Relaxed structures: Al0.0625Ga0.9375As/In0.1875Ga0.8125As0.75Sb0.25 on GaAs(001)

Each layer is strained to the substrate's lattice, and an alloy is one quasirandom cell.

A superlattice of the two layers (Al2As42Ga41In5Sb6), relaxed in r2SCAN:
96
Lattice="7.9917 0 0 0 7.9917 0 0 0 35.0377" pbc="T T T"
Ga 0.026 4.04 0.693
Al 0.002 7.944 0.659
Ga 4 7.855 0.745
Ga 3.972 4.118 0.777
As 6.013 4.038 2.121
As 1.979 7.942 2.121
As 6.018 7.939 2.118
As 1.979 4.039 2.167
Ga 2.001 1.986 3.51
Ga 5.993 1.994 3.492
Ga 1.98 6.002 3.596
Ga 6.018 5.99 3.581
As 4.001 1.994 4.926
As 7.989 1.992 4.927
As 4.002 5.993 4.966
As 7.991 5.994 5.005
Ga 3.999 0.005 6.362
Ga 7.99 0.014 6.375
Ga 0 3.978 6.372
Ga 3.998 3.987 6.359
As 2.001 0.005 7.778
As 5.992 0.006 7.779
As 2.003 3.987 7.778
As 5.991 3.988 7.779
Ga 2 1.997 9.193
Ga 5.992 1.995 9.191
Ga 1.999 5.992 9.189
Ga 5.994 5.994 9.186
As 3.998 1.992 10.597
As 7.99 1.991 10.598
As 3.998 5.998 10.606
As 7.99 6 10.606
Al 0.001 0.006 12.024
Ga 3.995 0.008 12.024
Ga 4.004 3.987 11.999
Ga 7.984 3.989 12
As 1.999 0.017 13.438
As 5.993 0.017 13.437
As 2.001 3.982 13.39
As 5.99 3.981 13.426
Ga 2.011 5.971 14.789
Ga 5.984 5.992 14.813
Ga 1.998 2.027 14.854
Ga 5.991 2.002 14.881
As 0.012 5.972 16.176
As 3.987 5.978 16.221
As 0.013 2.021 16.293
As 3.979 2.026 16.297
Ga 0.066 7.936 17.598
Ga 3.915 7.965 17.632
Ga 3.999 4.039 17.719
Ga 7.986 4.058 17.687
As 1.982 4.108 19.102
As 6.009 4.116 19.135
As 1.975 7.867 19.085
Sb 6.003 7.926 19.144
In 1.935 1.985 20.563
Ga 1.992 5.988 20.663
In 6.104 2.115 20.753
Ga 5.995 5.931 20.771
As 0.027 5.976 22.165
As 3.965 5.97 22.162
As 0.093 2.008 22.381
Sb 3.949 1.997 22.376
Ga 0.075 4.05 23.696
Ga 0.06 7.932 23.675
Ga 3.909 4.139 23.771
Ga 3.932 7.827 23.756
As 1.974 4.123 25.189
As 1.977 7.867 25.182
Sb 6.004 4.018 25.294
Sb 6.009 7.966 25.299
In 1.997 2.009 26.688
Ga 1.982 5.985 26.718
Ga 5.988 1.998 26.928
Ga 6.005 5.991 26.929
As 0.058 5.977 28.216
As 3.936 5.981 28.217
As 7.968 2.015 28.349
As 4.012 2.015 28.351
Ga 0.081 7.931 29.646
Ga 3.983 4.048 29.738
Ga 0.011 4.062 29.724
Ga 3.896 7.947 29.667
As 6.004 4.146 31.138
As 1.986 4.103 31.155
As 1.976 7.872 31.151
Sb 5.997 7.892 31.161
In 1.924 1.99 32.632
In 6.1 2.118 32.711
Ga 1.995 5.982 32.722
Ga 5.991 5.923 32.818
As 0.02 5.974 34.209
As 3.973 5.967 34.22
As 0.038 2.008 34.402
Sb 3.987 2.007 34.385
